Relaxed surfaces of Nd11Ni4In9 (Cmmm)

Miller indices refer to the conventional cell with roughly a = 14.8 Å, b = 22.3 Å, c = 3.8 Å. A slab's termination, or an adsorbate's site, needn't be the most stable one. Unless it was free, the lattice is the bulk crystal's, which may come from another functional.

A (110) slab (18 In, 22 Nd and 8 Ni atoms), relaxed in RPBE:
48
Lattice="3.8224 0 0 0 27.1176 0 0 0 28.0344" pbc="T T F"
Nd 0 26.87 7.861
Nd 0 8.328 8.803
In 1.911 11.034 8.764
Nd 0 21.829 8.819
In 1.911 24.485 8.767
In 1.911 5.82 9.745
Nd 0 3.135 9.797
In 1.911 19.334 9.764
Nd 0 16.659 9.883
In 1.911 13.633 10.371
In 1.911 0.114 10.456
Ni 1.911 8.711 10.815
Ni 1.911 22.289 10.795
Nd 0 10.98 11.676
Nd 0 24.527 11.676
In 1.911 4.094 12.366
In 1.911 17.678 12.4
Nd 0 7.044 12.466
Nd 0 20.591 12.459
Nd 0 14.646 12.95
Nd 0 1.096 12.956
Ni 1.911 12.559 13.43
Ni 1.911 26.121 13.38
In 1.911 9.389 14.017
In 1.911 22.947 14.017
Ni 1.911 6.218 14.605
Ni 1.911 19.774 14.655
Nd 0 4.131 15.085
Nd 0 17.681 15.078
In 1.911 1.099 15.634
Nd 0 11.733 15.569
Nd 0 25.304 15.576
In 1.911 14.683 15.669
Nd 0 7.797 16.358
Nd 0 21.368 16.358
Ni 1.911 10.066 17.22
Ni 1.911 23.606 17.239
In 1.911 18.663 17.578
In 1.911 5.144 17.663
Nd 0 2.118 18.151
Nd 0 15.642 18.237
In 1.911 12.957 18.289
In 1.911 26.561 18.27
Nd 0 10.449 19.231
Nd 0 24.066 19.215
In 1.911 7.743 19.27
In 1.911 21.409 19.267
Nd 0 19.025 20.173

A (110) slab with N added as an adsorbate (36 In, 1 N, 44 Nd and 16 Ni atoms), relaxed in RPBE with the first 70 atoms held:
97
Lattice="7.6449 0 0 0 27.1176 0 0 0 28.0344" pbc="T T F"
Nd 0 26.87 6.611
Nd 3.822 26.87 6.611
In 1.911 11.034 7.514
In 5.734 11.034 7.514
In 1.911 24.485 7.517
In 5.734 24.485 7.517
Nd 0 8.328 7.553
Nd 3.822 8.328 7.553
Nd 0 21.829 7.569
Nd 3.822 21.829 7.569
Nd 0 3.135 8.547
Nd 3.822 3.135 8.547
In 1.911 5.82 8.495
In 5.734 5.82 8.495
In 1.911 19.334 8.514
In 5.734 19.334 8.514
Nd 0 16.659 8.633
Nd 3.822 16.659 8.633
In 1.911 13.633 9.121
In 5.734 13.633 9.121
In 1.911 0.114 9.206
In 5.734 0.114 9.206
Ni 1.911 22.289 9.545
Ni 5.734 22.289 9.545
Ni 1.911 8.711 9.565
Ni 5.734 8.711 9.565
Nd 0 10.98 10.426
Nd 3.822 10.98 10.426
Nd 0 24.527 10.426
Nd 3.822 24.527 10.426
In 1.911 4.094 11.116
In 5.734 4.094 11.116
Nd 0 7.044 11.216
Nd 3.822 7.044 11.216
In 1.911 17.678 11.15
In 5.734 17.678 11.15
Nd 0 20.591 11.209
Nd 3.822 20.591 11.209
Nd 0 1.096 11.706
Nd 3.822 1.096 11.706
Nd 0 14.646 11.7
Nd 3.822 14.646 11.7
Ni 1.911 26.121 12.13
Ni 5.734 26.121 12.13
Ni 1.911 12.559 12.18
Ni 5.734 12.559 12.18
In 1.911 9.389 12.767
In 5.734 9.389 12.767
In 1.911 22.947 12.767
In 5.734 22.947 12.767
Ni 1.911 6.218 13.355
Ni 5.734 6.218 13.355
Ni 1.911 19.774 13.405
Ni 5.734 19.774 13.405
Nd 0 4.131 13.835
Nd 3.822 4.131 13.835
Nd 0 17.681 13.828
Nd 3.822 17.681 13.828
Nd 0 11.733 14.319
Nd 3.822 11.733 14.319
Nd 0 25.304 14.326
Nd 3.822 25.304 14.326
In 1.911 1.099 14.384
In 5.734 1.099 14.384
In 1.911 14.683 14.419
In 5.734 14.683 14.419
Nd 0 7.797 15.108
Nd 3.822 7.797 15.108
Nd 0 21.368 15.108
Nd 3.822 21.368 15.108
Ni 1.911 10.079 15.978
Ni 5.734 10.086 15.99
Ni 1.911 23.584 15.973
Ni 5.734 23.573 15.984
In 5.734 18.745 16.185
In 1.911 5.149 16.409
In 5.734 5.152 16.411
In 1.911 18.632 16.384
Nd 3.824 2.116 16.903
Nd 7.643 2.116 16.903
In 1.911 13.021 17.047
In 5.733 12.969 17.027
In 1.912 26.55 17.028
Nd 3.963 15.769 17.113
Nd 7.505 15.769 17.112
In 5.733 26.555 17.05
In 1.911 7.759 18.014
In 5.734 7.774 18.009
Nd 0.014 10.472 17.987
Nd 3.808 10.472 17.987
Nd 0.02 24.021 17.957
Nd 3.802 24.02 17.957
In 1.911 21.321 18.081
In 5.734 21.35 18.054
N 5.733 17.271 18.277
Nd 3.994 18.795 18.932
Nd 7.473 18.794 18.932

A (110) slab (36 In, 44 Nd and 16 Ni atoms), relaxed in RPBE with the first 70 atoms held:
96
Lattice="7.6449 0 0 0 27.1176 0 0 0 28.0344" pbc="T T F"
Nd 0 26.87 6.611
Nd 3.822 26.87 6.611
In 1.911 11.034 7.514
In 5.734 11.034 7.514
In 1.911 24.485 7.517
In 5.734 24.485 7.517
Nd 0 8.328 7.553
Nd 3.822 8.328 7.553
Nd 0 21.829 7.569
Nd 3.822 21.829 7.569
Nd 0 3.135 8.547
Nd 3.822 3.135 8.547
In 1.911 5.82 8.495
In 5.734 5.82 8.495
In 1.911 19.334 8.514
In 5.734 19.334 8.514
Nd 0 16.659 8.633
Nd 3.822 16.659 8.633
In 1.911 13.633 9.121
In 5.734 13.633 9.121
In 1.911 0.114 9.206
In 5.734 0.114 9.206
Ni 1.911 22.289 9.545
Ni 5.734 22.289 9.545
Ni 1.911 8.711 9.565
Ni 5.734 8.711 9.565
Nd 0 10.98 10.426
Nd 3.822 10.98 10.426
Nd 0 24.527 10.426
Nd 3.822 24.527 10.426
In 1.911 4.094 11.116
In 5.734 4.094 11.116
Nd 0 7.044 11.216
Nd 3.822 7.044 11.216
In 1.911 17.678 11.15
In 5.734 17.678 11.15
Nd 0 20.591 11.209
Nd 3.822 20.591 11.209
Nd 0 1.096 11.706
Nd 3.822 1.096 11.706
Nd 0 14.646 11.7
Nd 3.822 14.646 11.7
Ni 1.911 26.121 12.13
Ni 5.734 26.121 12.13
Ni 1.911 12.559 12.18
Ni 5.734 12.559 12.18
In 1.911 9.389 12.767
In 5.734 9.389 12.767
In 1.911 22.947 12.767
In 5.734 22.947 12.767
Ni 1.911 6.218 13.355
Ni 5.734 6.218 13.355
Ni 1.911 19.774 13.405
Ni 5.734 19.774 13.405
Nd 0 4.131 13.835
Nd 3.822 4.131 13.835
Nd 0 17.681 13.828
Nd 3.822 17.681 13.828
Nd 0 11.733 14.319
Nd 3.822 11.733 14.319
Nd 0 25.304 14.326
Nd 3.822 25.304 14.326
In 1.911 1.099 14.384
In 5.734 1.099 14.384
In 1.911 14.683 14.419
In 5.734 14.683 14.419
Nd 0 7.797 15.108
Nd 3.822 7.797 15.108
Nd 0 21.368 15.108
Nd 3.822 21.368 15.108
Ni 1.911 10.055 15.971
Ni 5.734 10.062 15.978
Ni 1.911 23.606 15.977
Ni 5.734 23.598 15.983
In 1.911 18.669 16.319
In 5.734 18.668 16.322
In 1.911 5.139 16.407
In 5.734 5.139 16.408
Nd 0 2.131 16.909
Nd 3.822 2.131 16.909
In 1.912 12.945 17.043
In 5.733 12.946 17.042
Nd 0.002 15.632 16.993
Nd 3.821 15.633 16.993
In 1.912 26.568 17.027
In 5.733 26.568 17.027
In 1.911 7.728 18.026
In 5.734 7.731 18.024
Nd 0.003 10.428 17.984
Nd 3.82 10.428 17.984
In 1.911 21.402 18.034
In 5.734 21.4 18.034
Nd 0.002 24.06 17.959
Nd 3.82 24.059 17.959
Nd 0.002 19.003 18.921
Nd 3.821 19.004 18.921
